Relaxed surfaces of Nb4MoC4 (I4/m)

Miller indices refer to the conventional cell with roughly a = 7.0 Å, c = 4.5 Å. A slab's termination, or an adsorbate's site, needn't be the most stable one. Unless it was free, the lattice is the bulk crystal's, which may come from another functional.

A (001) slab (16 C, 4 Mo and 16 Nb atoms), relaxed in r2SCAN:
36
Lattice="6.9612 0 0 0 6.9612 0 0 0 21.4946" pbc="T T F"
C 4.876 0.716 7.319
C 0.716 2.085 7.319
C 6.245 4.876 7.319
C 2.085 6.245 7.319
Mo 0 0 7.529
Nb 2.712 1.293 7.517
Nb 5.669 2.712 7.517
Nb 1.293 4.25 7.517
Nb 4.25 5.669 7.517
C 2.814 1.397 9.605
C 5.565 2.814 9.605
Mo 3.481 3.481 9.64
C 1.397 4.147 9.605
C 4.147 5.565 9.605
Nb 4.869 0.722 9.669
Nb 0.722 2.093 9.669
Nb 6.239 4.869 9.669
Nb 2.093 6.239 9.669
Nb 2.759 1.388 11.826
Nb 5.573 2.759 11.826
Nb 1.388 4.202 11.826
Nb 4.202 5.573 11.826
Mo 0 0 11.855
C 4.877 0.667 11.89
C 0.667 2.084 11.89
C 6.294 4.877 11.89
C 2.084 6.294 11.89
Nb 4.773 0.769 13.977
Nb 0.769 2.188 13.977
Mo 3.481 3.481 13.966
Nb 6.192 4.773 13.977
Nb 2.188 6.192 13.977
C 2.764 1.396 14.175
C 5.565 2.764 14.175
C 1.396 4.197 14.175
C 4.197 5.565 14.175

A (001) slab with H added as an adsorbate (16 C, 1 H, 4 Mo and 16 Nb atoms), relaxed in r2SCAN with the first 18 atoms held:
37
Lattice="6.9612 0 0 0 6.9612 0 0 0 21.4946" pbc="T T F"
C 4.876 0.716 6.069
C 0.716 2.085 6.069
C 6.245 4.876 6.069
C 2.085 6.245 6.069
Mo 0 0 6.279
Nb 2.712 1.293 6.267
Nb 5.669 2.712 6.267
Nb 1.293 4.25 6.267
Nb 4.25 5.669 6.267
Nb 4.869 0.722 8.419
C 2.814 1.397 8.355
Nb 0.722 2.093 8.419
C 5.565 2.814 8.355
Mo 3.481 3.481 8.39
C 1.397 4.147 8.355
Nb 6.239 4.869 8.419
C 4.147 5.565 8.355
Nb 2.093 6.239 8.419
Mo 0 0 10.62
C 4.876 0.666 10.637
Nb 2.764 1.392 10.571
C 0.666 2.085 10.637
Nb 5.57 2.764 10.571
Nb 1.391 4.197 10.571
C 6.295 4.876 10.637
Nb 4.197 5.57 10.571
C 2.085 6.295 10.637
H 0 0 12.719
Nb 4.777 0.763 12.719
Nb 0.762 2.184 12.719
Mo 3.48 3.481 12.713
Nb 6.198 4.777 12.719
Nb 2.184 6.199 12.719
C 2.761 1.403 12.921
C 5.558 2.761 12.921
C 1.402 4.2 12.921
C 4.2 5.559 12.921

A (001) slab with H added as an adsorbate (16 C, 1 H, 4 Mo and 16 Nb atoms), relaxed in r2SCAN with the first 18 atoms held:
37
Lattice="6.9612 0 0 0 6.9612 0 0 0 21.4946" pbc="T T F"
C 4.876 0.716 6.069
C 0.716 2.085 6.069
C 6.245 4.876 6.069
C 2.085 6.245 6.069
Mo 0 0 6.279
Nb 2.712 1.293 6.267
Nb 5.669 2.712 6.267
Nb 1.293 4.25 6.267
Nb 4.25 5.669 6.267
Nb 4.869 0.722 8.419
C 2.814 1.397 8.355
Nb 0.722 2.093 8.419
C 5.565 2.814 8.355
Mo 3.481 3.481 8.39
C 1.397 4.147 8.355
Nb 6.239 4.869 8.419
C 4.147 5.565 8.355
Nb 2.093 6.239 8.419
Mo 0 0 10.598
C 4.876 0.674 10.639
Nb 2.743 1.364 10.576
C 0.674 2.085 10.639
Nb 5.597 2.743 10.576
Nb 1.364 4.218 10.576
C 6.287 4.876 10.639
Nb 4.218 5.597 10.576
C 2.085 6.287 10.638
Nb 4.771 0.771 12.733
Nb 0.769 2.19 12.733
Nb 6.191 4.772 12.732
Nb 2.188 6.192 12.732
Mo 3.479 3.482 12.798
C 2.761 1.385 12.929
C 5.576 2.763 12.928
C 1.382 4.2 12.929
C 4.198 5.579 12.929
H 3.48 3.483 14.506

A (001) slab with N added as an adsorbate (16 C, 4 Mo, 1 N and 16 Nb atoms), relaxed in r2SCAN with the first 18 atoms held:
37
Lattice="6.9612 0 0 0 6.9612 0 0 0 21.4946" pbc="T T F"
C 4.876 0.716 6.069
C 0.716 2.085 6.069
C 6.245 4.876 6.069
C 2.085 6.245 6.069
Mo 0 0 6.279
Nb 2.712 1.293 6.267
Nb 5.669 2.712 6.267
Nb 1.293 4.25 6.267
Nb 4.25 5.669 6.267
Nb 4.869 0.722 8.419
C 2.814 1.397 8.355
Nb 0.722 2.093 8.419
C 5.565 2.814 8.355
Mo 3.481 3.481 8.39
C 1.397 4.147 8.355
Nb 6.239 4.869 8.419
C 4.147 5.565 8.355
Nb 2.093 6.239 8.419
C 4.874 0.669 10.633
Nb 2.781 1.405 10.569
C 0.669 2.088 10.633
Nb 5.556 2.781 10.569
Nb 1.405 4.18 10.569
C 6.292 4.874 10.633
Nb 4.18 5.556 10.569
C 2.087 6.292 10.633
Mo 0 0 10.718
Nb 4.85 0.732 12.709
Nb 0.732 2.111 12.709
Mo 3.48 3.481 12.671
Nb 6.229 4.85 12.709
Nb 2.111 6.229 12.709
N 0 0 12.919
C 2.786 1.41 12.893
C 5.55 2.787 12.893
C 1.41 4.175 12.893
C 4.174 5.551 12.893

A (001) slab (16 C, 4 Mo and 16 Nb atoms), relaxed in HSE06+D4 with the first 18 atoms held:
36
Lattice="6.9612 0 0 0 6.9612 0 0 0 21.4946" pbc="T T F"
C 4.876 0.716 6.069
C 0.716 2.085 6.069
C 6.245 4.876 6.069
C 2.085 6.245 6.069
Mo 0 0 6.279
Nb 2.712 1.293 6.267
Nb 5.669 2.712 6.267
Nb 1.293 4.25 6.267
Nb 4.25 5.669 6.267
Nb 4.869 0.722 8.419
C 2.814 1.397 8.355
Nb 0.722 2.093 8.419
C 5.565 2.814 8.355
Mo 3.481 3.481 8.39
C 1.397 4.147 8.355
Nb 6.239 4.869 8.419
C 4.147 5.565 8.355
Nb 2.093 6.239 8.419
Nb 2.746 1.372 10.539
Nb 5.589 2.746 10.539
Nb 1.372 4.216 10.539
Nb 4.216 5.589 10.539
Mo 0 0 10.603
C 4.873 0.674 10.597
C 0.674 2.088 10.597
C 6.287 4.873 10.597
C 2.088 6.287 10.597
Nb 4.76 0.777 12.665
Nb 0.777 2.201 12.665
Mo 3.481 3.481 12.662
Nb 6.184 4.76 12.665
Nb 2.201 6.184 12.665
C 2.76 1.4 12.855
C 5.561 2.76 12.855
C 1.4 4.201 12.855
C 4.201 5.561 12.855

A (001) slab with H added as an adsorbate (16 C, 1 H, 4 Mo and 16 Nb atoms), relaxed in HSE06+D4 with the first 18 atoms held:
37
Lattice="6.9612 0 0 0 6.9612 0 0 0 21.4946" pbc="T T F"
C 4.876 0.716 6.069
C 0.716 2.085 6.069
C 6.245 4.876 6.069
C 2.085 6.245 6.069
Mo 0 0 6.279
Nb 2.712 1.293 6.267
Nb 5.669 2.712 6.267
Nb 1.293 4.25 6.267
Nb 4.25 5.669 6.267
Nb 4.869 0.722 8.419
C 2.814 1.397 8.355
Nb 0.722 2.093 8.419
C 5.565 2.814 8.355
Mo 3.481 3.481 8.39
C 1.397 4.147 8.355
Nb 6.239 4.869 8.419
C 4.147 5.565 8.355
Nb 2.093 6.239 8.419
Nb 2.749 1.377 10.539
Nb 5.584 2.75 10.539
Nb 1.377 4.212 10.539
Nb 4.212 5.584 10.539
Mo 0 0 10.625
C 4.87 0.673 10.599
C 0.673 2.091 10.599
C 6.288 4.87 10.599
C 2.091 6.288 10.599
H 0 0 12.647
Nb 4.768 0.771 12.661
Nb 0.771 2.193 12.661
Mo 3.48 3.481 12.66
Nb 6.19 4.768 12.661
Nb 2.193 6.19 12.661
C 2.761 1.404 12.851
C 5.557 2.761 12.851
C 1.404 4.2 12.851
C 4.2 5.558 12.851

A (001) slab with N added as an adsorbate (16 C, 4 Mo, 1 N and 16 Nb atoms), relaxed in HSE06+D4 with the first 18 atoms held:
37
Lattice="6.9612 0 0 0 6.9612 0 0 0 21.4946" pbc="T T F"
C 4.876 0.716 6.069
C 0.716 2.085 6.069
C 6.245 4.876 6.069
C 2.085 6.245 6.069
Mo 0 0 6.279
Nb 2.712 1.293 6.267
Nb 5.669 2.712 6.267
Nb 1.293 4.25 6.267
Nb 4.25 5.669 6.267
Nb 4.869 0.722 8.419
C 2.814 1.397 8.355
Nb 0.722 2.093 8.419
C 5.565 2.814 8.355
Mo 3.481 3.481 8.39
C 1.397 4.147 8.355
Nb 6.239 4.869 8.419
C 4.147 5.565 8.355
Nb 2.093 6.239 8.419
Nb 2.767 1.386 10.538
Nb 5.576 2.767 10.538
Nb 1.386 4.195 10.538
Nb 4.195 5.576 10.538
C 4.868 0.678 10.594
C 0.678 2.093 10.594
C 6.284 4.868 10.595
C 2.093 6.284 10.595
Mo 0 0 10.697
Nb 4.852 0.731 12.647
Nb 0.731 2.11 12.647
Mo 3.48 3.481 12.615
Nb 6.23 4.852 12.647
Nb 2.109 6.23 12.647
C 2.791 1.413 12.816
C 5.548 2.791 12.816
C 1.413 4.17 12.816
C 4.17 5.548 12.815
N 0 0 12.863
